Relaxed crystal structures

SrY2Si3O10 (P-1), relaxed in r2SCAN+rVV10:
{"group": "P-1", "cell": {"a": 6.734, "b": 6.865, "c": 9.242, "alpha": 72.3, "beta": 86.43, "gamma": 88.34}, "sites": [["Sr", "2i", 0.0978, 0.4031, 0.3183], ["Y", "2i", 0.3428, 0.2429, 0.6908], ["Y", "2i", 0.3609, 0.7459, 0.9911], ["Si", "2i", 0.1627, 0.8563, 0.3327], ["Si", "2i", 0.1721, 0.2271, 0.0416], ["Si", "2i", 0.3789, 0.7579, 0.6286], ["O", "2i", 0.033, 0.2826, 0.6165], ["O", "2i", 0.0327, 0.7077, 0.0384], ["O", "2i", 0.1109, 0.0836, 0.2197], ["O", "2i", 0.2358, 0.8854, 0.49], ["O", "2i", 0.2693, 0.548, 0.7248], ["O", "2i", 0.3191, 0.3983, 0.069], ["O", "2i", 0.3235, 0.1033, 0.955], ["O", "2i", 0.3287, 0.7407, 0.2511], ["O", "2i", 0.3913, 0.9017, 0.7387], ["O", "2i", 0.414, 0.2952, 0.4483]]}

Ca2ZrTiSi2O10 (P-1), relaxed in r2SCAN+rVV10:
{"group": "P-1", "cell": {"a": 5.392, "b": 5.573, "c": 7.219, "alpha": 104.28, "beta": 102.37, "gamma": 106.64}, "sites": [["Ca", "2i", 0.3385, 0.6681, 0.7032], ["Zr", "1a", 0, 0, 0], ["Ti", "1b", 0, 0, 0.5], ["Si", "2i", 0.3227, 0.6858, 0.2546], ["O", "2i", 0.088, 0.9279, 0.7373], ["O", "2i", 0.0908, 0.68, 0.3713], ["O", "2i", 0.2741, 0.3919, 0.1095], ["O", "2i", 0.3243, 0.8895, 0.1278], ["O", "2i", 0.3913, 0.239, 0.5672]]}

Lu2SiO5 (C2/c), relaxed in r2SCAN+rVV10:
{"group": "C2/c", "cell": {"a": 14.236, "b": 6.6, "c": 10.162, "beta": 122.24}, "sites": [["Lu", "8f", 0.0365, 0.2438, 0.465], ["Lu", "8f", 0.1398, 0.1273, 0.8351], ["Si", "8f", 0.1822, 0.4074, 0.3083], ["O", "8f", 0.019, 0.0986, 0.8995], ["O", "8f", 0.0879, 0.498, 0.1396], ["O", "8f", 0.1188, 0.2077, 0.3214], ["O", "8f", 0.2019, 0.149, 0.6756], ["O", "8f", 0.2014, 0.4321, 0.9417]]}
